Relaxed point defects in Ti8C7 (P4332)

Each is one defect in a periodic cell, named by the atoms that it adds and removes. Nearby atoms may have rearranged, and its site needn't be the most stable one. Unless it was free, the lattice is the bulk crystal's, which may come from another functional.

Cu in place of one Ti atom (C28CuTi31), relaxed in r2SCAN:
60
Lattice="8.6706 0 0 0 8.6706 0 0 0 8.6706" pbc="T T T"
Cu 1.218 3.231 1.042
Ti 1.13 7.605 0.964
C 1.075 1.04 1.097
Ti 7.612 0.967 1.12
C 5.422 1.095 1.077
C 3.318 3.234 1.069
Ti 5.297 3.218 1.073
Ti 3.217 5.423 1.106
C 5.445 5.402 1.087
C 1.063 5.467 1.102
Ti 7.636 5.546 1.098
C 3.246 7.596 1.085
Ti 5.405 7.611 1.062
C 7.611 7.591 1.105
Ti 3.225 1.071 1.189
Ti 5.437 5.386 3.14
C 3.228 1.079 3.241
Ti 5.446 1.107 3.227
C 7.604 1.1 3.236
Ti 1.047 1.228 3.213
Ti 1.07 5.281 3.188
C 3.243 5.419 3.25
C 7.595 5.411 3.246
C 1.055 3.254 3.293
Ti 3.271 3.274 3.265
C 5.432 3.265 3.257
Ti 3.369 7.554 3.259
C 5.423 7.57 3.271
Ti 7.479 7.58 3.288
Ti 7.556 3.267 3.383
Ti 3.218 1.072 5.305
C 1.101 1.073 5.42
C 5.404 1.086 5.44
Ti 7.616 1.063 5.4
Ti 5.388 3.141 5.439
Ti 1.115 3.236 5.449
C 3.266 3.253 5.433
C 7.563 3.274 5.426
C 1.089 5.448 5.4
Ti 3.145 5.433 5.384
Ti 7.704 5.463 5.407
C 3.257 7.584 5.416
C 7.593 7.582 5.409
Ti 1.105 7.625 5.53
Ti 5.413 7.698 5.452
Ti 7.591 3.289 7.474
Ti 0.981 1.141 7.617
Ti 5.538 1.098 7.627
C 7.601 1.113 7.616
C 1.072 3.25 7.563
C 5.422 3.254 7.589
Ti 3.245 3.356 7.58
Ti 1.062 5.388 7.622
C 3.262 5.411 7.581
C 7.591 5.405 7.598
Ti 3.296 7.477 7.574
C 1.111 7.61 7.58
C 5.415 7.586 7.579
Ti 7.571 7.571 7.562
Ti 5.46 5.405 7.701

Cu in place of one C atom (C27CuTi32), relaxed in r2SCAN:
60
Lattice="8.6706 0 0 0 8.6706 0 0 0 8.6706" pbc="T T T"
Ti 1.113 7.429 0.966
Ti 7.429 0.966 1.113
Cu 1.084 1.084 1.084
C 5.419 1.079 1.089
C 3.266 3.246 1.07
Ti 5.323 3.241 1.074
Ti 1.202 3.409 1.054
C 1.089 5.419 1.079
Ti 3.265 5.436 1.106
C 5.438 5.4 1.084
Ti 7.597 5.515 1.094
C 3.234 7.604 1.084
Ti 5.402 7.573 1.062
C 7.592 7.572 1.098
Ti 3.409 1.054 1.202
C 7.604 1.084 3.234
C 1.07 3.266 3.246
Ti 1.074 5.323 3.241
Ti 5.431 5.389 3.152
C 7.593 5.419 3.246
C 3.246 1.07 3.266
Ti 5.436 1.106 3.265
Ti 3.277 3.277 3.277
C 5.432 3.267 3.259
C 3.259 5.432 3.267
Ti 3.358 7.56 3.258
C 5.419 7.558 3.28
Ti 7.48 7.58 3.278
Ti 1.054 1.202 3.409
Ti 7.56 3.258 3.358
Ti 3.241 1.074 5.323
C 1.079 1.089 5.419
C 5.4 1.084 5.438
Ti 7.573 1.062 5.402
Ti 5.389 3.152 5.431
Ti 1.106 3.265 5.436
C 3.267 3.259 5.432
C 7.558 3.28 5.419
C 1.084 5.438 5.4
Ti 3.152 5.431 5.389
Ti 7.686 5.449 5.407
C 3.246 7.593 5.419
C 7.579 7.572 5.407
Ti 5.407 7.686 5.449
Ti 1.094 7.597 5.515
Ti 0.966 1.113 7.429
Ti 7.58 3.278 7.48
Ti 5.515 1.094 7.597
C 7.572 1.098 7.592
C 1.084 3.234 7.604
C 5.419 3.246 7.593
Ti 3.258 3.358 7.56
Ti 1.062 5.402 7.573
C 3.28 5.419 7.558
C 7.572 5.407 7.579
Ti 3.278 7.48 7.58
C 1.098 7.592 7.572
C 5.407 7.579 7.572
Ti 7.561 7.561 7.561
Ti 5.449 5.407 7.686
